Relaxed crystal structures

GdIn31As32 (P-43m), relaxed in r2SCAN+rVV10:
{"group": "P-43m", "cell": {"a": 12.193}, "sites": [["Gd", "1a", 0, 0, 0], ["In", "1b", 0.5, 0.5, 0.5], ["In", "3c", 0, 0.5, 0.5], ["In", "3d", 0.5, 0, 0], ["In", "12i", 0.2525, 0.2525, 0.0009], ["In", "12i", 0.25, 0.25, 0.5005], ["As", "4e", 0.1314, 0.1314, 0.1314], ["As", "4e", 0.625, 0.625, 0.625], ["As", "12i", 0.3765, 0.3765, 0.1258], ["As", "12i", 0.1249, 0.1249, 0.6253]]}

CmIn31As32 (P-43m), relaxed in r2SCAN+rVV10:
{"group": "P-43m", "cell": {"a": 12.197}, "sites": [["Cm", "1a", 0, 0, 0], ["In", "1b", 0.5, 0.5, 0.5], ["In", "3c", 0, 0.5, 0.5], ["In", "3d", 0.5, 0, 0], ["In", "12i", 0.2528, 0.2528, 0.0008], ["In", "12i", 0.2499, 0.2499, 0.5005], ["As", "4e", 0.1324, 0.1324, 0.1324], ["As", "4e", 0.625, 0.625, 0.625], ["As", "12i", 0.3766, 0.3766, 0.1258], ["As", "12i", 0.125, 0.125, 0.6253]]}

EuIn30SnAs32 (P-43m), relaxed in r2SCAN+rVV10:
{"group": "P-43m", "cell": {"a": 12.213}, "sites": [["Eu", "1a", 0, 0, 0], ["Sn", "1b", 0.5, 0.5, 0.5], ["In", "3c", 0, 0.5, 0.5], ["In", "3d", 0.5, 0, 0], ["In", "12i", 0.2522, 0.2522, 0.0019], ["In", "12i", 0.2488, 0.2488, 0.4981], ["As", "4e", 0.1348, 0.1348, 0.1348], ["As", "4e", 0.625, 0.625, 0.625], ["As", "12i", 0.377, 0.377, 0.125], ["As", "12i", 0.1254, 0.1254, 0.6256]]}

MnIn31As31Te (R3m), relaxed in r2SCAN+rVV10:
{"group": "R3m", "cell": {"a": 17.224, "c": 21.081}, "sites": [["Mn", "3a", 0, 0, 0.9919], ["In", "3a", 0, 0, 0.5], ["In", "9b", 0.8329, 0.1671, 0.1671], ["In", "9b", 0.1673, 0.8327, 0.334], ["In", "9b", 0.0899, 0.9101, 0.1696], ["In", "9b", 0.9166, 0.0834, 0.8351], ["In", "9b", 0.9159, 0.0841, 0.3332], ["In", "9b", 0.0833, 0.9167, 0.6669], ["In", "18c", 0.2492, 0.0017, -0.0018], ["In", "18c", 0.7501, -0.0009, 0.4999], ["Te", "3a", 0, 0, 0.1222], ["As", "3a", 0, 0, 0.625], ["As", "9b", 0.8329, 0.1671, 0.2918], ["As", "9b", 0.167, 0.833, 0.4585], ["As", "9b", 0.0836, 0.9164, 0.2933], ["As", "9b", 0.9191, 0.0809, 0.9593], ["As", "9b", 0.9167, 0.0833, 0.4582], ["As", "9b", 0.083, 0.917, 0.7918], ["As", "18c", 0.2525, 0.001, 0.1238], ["As", "18c", 0.7501, 0, 0.6249]]}

EuIn31As31S (R3m), relaxed in r2SCAN+rVV10:
{"group": "R3m", "cell": {"a": 17.217, "c": 21.171}, "sites": [["Eu", "3a", 0, 0, 0.0225], ["In", "3a", 0, 0, 0.5], ["In", "9b", 0.8331, 0.1669, 0.167], ["In", "9b", 0.1675, 0.8325, 0.3346], ["In", "9b", 0.0869, 0.9131, 0.1725], ["In", "9b", 0.9164, 0.0836, 0.8328], ["In", "9b", 0.9156, 0.0844, 0.334], ["In", "9b", 0.0834, 0.9166, 0.666], ["In", "18c", 0.2511, 0.0026, -0.0028], ["In", "18c", 0.7495, 0.0008, 0.4996], ["S", "3a", 0, 0, 0.1534], ["As", "3a", 0, 0, 0.6246], ["As", "9b", 0.8328, 0.1672, 0.2915], ["As", "9b", 0.1665, 0.8335, 0.4584], ["As", "9b", 0.0839, 0.9161, 0.2953], ["As", "9b", 0.9158, 0.0842, 0.9559], ["As", "9b", 0.9165, 0.0835, 0.4584], ["As", "9b", 0.0834, 0.9166, 0.7906], ["As", "18c", 0.249, 0.001, 0.1232], ["As", "18c", 0.7513, 0.0013, 0.6243]]}

MnIn31As31Se (R3m), relaxed in r2SCAN+rVV10:
{"group": "R3m", "cell": {"a": 17.185, "c": 21.048}, "sites": [["Mn", "3a", 0, 0, 1.002], ["In", "3a", 0, 0, 0.5], ["In", "9b", 0.8329, 0.1671, 0.1671], ["In", "9b", 0.167, 0.833, 0.3336], ["In", "9b", 0.0864, 0.9136, 0.168], ["In", "9b", 0.917, 0.083, 0.8358], ["In", "9b", 0.9159, 0.0841, 0.3333], ["In", "9b", 0.0833, 0.9167, 0.6667], ["In", "18c", 0.2488, 0.002, -0.002], ["In", "18c", 0.7498, 0, 0.4998], ["Se", "3a", 0, 0, 0.1251], ["As", "3a", 0, 0, 0.6249], ["As", "9b", 0.8328, 0.1672, 0.2918], ["As", "9b", 0.1671, 0.8329, 0.4587], ["As", "9b", 0.0831, 0.9169, 0.2923], ["As", "9b", 0.9205, 0.0795, 0.9604], ["As", "9b", 0.9166, 0.0834, 0.4582], ["As", "9b", 0.0831, 0.9169, 0.7917], ["As", "18c", 0.2507, 0.0011, 0.1236], ["As", "18c", 0.7498, -0.0001, 0.6248]]}

MnIn30SiAs32 (P-43m), relaxed in r2SCAN+rVV10:
{"group": "P-43m", "cell": {"a": 12.111}, "sites": [["Mn", "1a", 0, 0, 0], ["Si", "1b", 0.5, 0.5, 0.5], ["In", "3c", 0, 0.5, 0.5], ["In", "3d", 0.5, 0, 0], ["In", "12i", 0.2474, 0.2474, 0.0018], ["In", "12i", 0.252, 0.252, 0.4978], ["As", "4e", 0.1198, 0.1198, 0.1198], ["As", "4e", 0.6147, 0.6147, 0.6147], ["As", "12i", 0.3747, 0.3747, 0.1239], ["As", "12i", 0.1269, 0.1269, 0.6251]]}

MnIn31As31S (R3m), relaxed in r2SCAN+rVV10:
{"group": "R3m", "cell": {"a": 17.159, "c": 21.026}, "sites": [["Mn", "3a", 0, 0, 0.0084], ["In", "3a", 0, 0, 0.5], ["In", "9b", 0.833, 0.167, 0.1671], ["In", "9b", 0.1668, 0.8332, 0.3333], ["In", "9b", 0.0842, 0.9158, 0.1669], ["In", "9b", 0.9172, 0.0828, 0.8362], ["In", "9b", 0.9159, 0.0841, 0.3333], ["In", "9b", 0.0834, 0.9166, 0.6666], ["In", "18c", 0.2484, 0.0022, -0.0021], ["In", "18c", 0.7497, 0.0005, 0.4997], ["S", "3a", 0, 0, 0.1264], ["As", "3a", 0, 0, 0.6249], ["As", "9b", 0.8328, 0.1672, 0.2918], ["As", "9b", 0.1672, 0.8328, 0.4587], ["As", "9b", 0.0828, 0.9172, 0.2916], ["As", "9b", 0.9215, 0.0785, 0.961], ["As", "9b", 0.9166, 0.0834, 0.4581], ["As", "9b", 0.0831, 0.9169, 0.7917], ["As", "18c", 0.2495, 0.0011, 0.1235], ["As", "18c", 0.7496, -0.0001, 0.6248]]}

MnIn31As31Se (Cm), relaxed in r2SCAN+rVV10:
{"group": "Cm", "cell": {"a": 17.188, "b": 17.187, "c": 12.154, "beta": 90}, "sites": [["Mn", "2a", -0.0001, 0, 0.001], ["In", "2a", 0.2477, 0, 0.0037], ["In", "2a", 0.5001, 0, 0.0001], ["In", "2a", 0.7521, 0, 0.0028], ["In", "2a", 0.9946, 0, 0.4948], ["In", "2a", 0.2547, 0, 0.4949], ["In", "2a", 0.5, 0, 0.4997], ["In", "2a", 0.7502, 0, 0.5], ["In", "4b", 0.1251, 0.1226, 0.2464], ["In", "4b", 0.375, 0.1253, 0.2493], ["In", "4b", 0.625, 0.1252, 0.2493], ["In", "4b", 0.8745, 0.1225, 0.2475], ["In", "4b", 0.1226, 0.1305, 0.7575], ["In", "4b", 0.3752, 0.1257, 0.7505], ["In", "4b", 0.6253, 0.1249, 0.7508], ["In", "4b", 0.8767, 0.1258, 0.7523], ["In", "4b", -0.0001, 0.2479, -0.0023], ["In", "4b", 0.2498, 0.2503, 0.0001], ["In", "4b", -0.0006, 0.2502, 0.4996], ["In", "4b", 0.2505, 0.2507, 0.4999], ["As", "2a", 0.1198, 0, 0.1197], ["As", "2a", 0.3748, 0, 0.1247], ["As", "2a", 0.6252, 0, 0.1247], ["As", "2a", 0.8799, 0, 0.12], ["Se", "2a", 0.1249, 0, 0.6255], ["As", "2a", 0.3751, 0, 0.6266], ["As", "2a", 0.625, 0, 0.6251], ["As", "2a", 0.8748, 0, 0.6275], ["As", "4b", 0.0005, 0.1257, 0.3737], ["As", "4b", 0.2491, 0.1259, 0.3743], ["As", "4b", 0.4999, 0.125, 0.3747], ["As", "4b", 0.7501, 0.1248, 0.3745], ["As", "4b", -0.0009, 0.1193, 0.8802], ["As", "4b", 0.2502, 0.1241, 0.8754], ["As", "4b", 0.5001, 0.1253, 0.8754], ["As", "4b", 0.7504, 0.1246, 0.8753], ["As", "4b", 0.1245, 0.2496, 0.1247], ["As", "4b", 0.3752, 0.2506, 0.1248], ["As", "4b", 0.125, 0.2501, 0.6237], ["As", "4b", 0.375, 0.2503, 0.6252]]}
